Relaxed point defects in AgMg2GaS4 (Pmn21)

Each is one defect in a periodic cell, named by the atoms that it adds and removes. Nearby atoms may have rearranged, and its site needn't be the most stable one. Unless it was free, the lattice is the bulk crystal's, which may come from another functional.

One Ag vacancy (Ag7Ga8Mg16S32), relaxed in r2SCAN+rVV10:
63
Lattice="8.0532 6.7375 -6.4702 16.1064 0 -12.9404 -16.1064 -13.475 0" pbc="T T T"
S 12.095 -1.274 -17.13
S 20.12 5.459 -17.127
S 9.925 -4.5 -16.95
S 17.972 2.247 -16.944
Ga 8.053 -5.535 -16.167
Mg 10.009 -2.145 -16.218
Ga 16.106 1.199 -16.159
Mg 18.095 4.56 -16.092
S 8.053 -5.458 -13.887
S 16.106 1.266 -13.882
S 10.215 -2.218 -13.752
S 2.108 -8.91 -13.673
S 4.044 -5.761 -13.615
S 12.095 0.977 -13.62
Ga 4 -7.954 -12.952
Mg 2.023 -11.216 -12.942
Mg 6.027 -4.523 -12.924
Mg 10.079 -4.523 -12.924
Ga 12.083 -1.198 -12.936
Ag 8.053 -1.103 -12.944
Mg 14.083 2.259 -12.942
S 4.039 -1.278 -10.657
S 12.064 5.464 -10.66
S -1.872 -11.238 -10.48
S 0 -7.693 -10.521
S 1.862 -4.504 -10.488
S 6.188 -4.49 -10.474
S 9.912 2.218 -10.487
S 8.053 -0.984 -10.415
Ag -4.027 -12.371 -9.692
Mg -1.956 -8.882 -9.748
Ga 0 -5.603 -9.723
Ag 4.018 -5.636 -9.708
Mg 2.002 -2.195 -9.693
Mg 10.054 4.528 -9.683
Mg 6.065 -2.177 -9.622
Ga 8.053 1.173 -9.643
S 0 -5.468 -7.437
S 8.053 1.143 -7.404
S -2.162 -8.956 -7.281
S -5.895 -8.996 -7.237
S 2.149 -2.231 -7.246
S 5.945 -2.173 -7.203
S -4.042 -5.76 -7.15
S 4.009 0.977 -7.145
Mg -6.066 -11.343 -6.476
Ga -4.03 -7.936 -6.466
Ag -8.053 -7.847 -6.464
Mg -2.025 -4.552 -6.464
Mg 2.025 -4.552 -6.464
Ga 4.053 -1.217 -6.482
Ag 0 -1.1 -6.453
Mg 6.066 2.132 -6.476
S -9.915 -11.241 -4.017
S -1.859 -4.519 -4.016
S -8.053 -7.707 -3.912
S 0 -0.977 -3.904
Ag -12.071 -12.373 -3.238
Mg -10.055 -8.932 -3.222
Ag -4.026 -5.634 -3.222
Mg -2.001 -2.21 -3.213
S -10.202 -8.968 -0.775
S -2.158 -2.259 -0.767
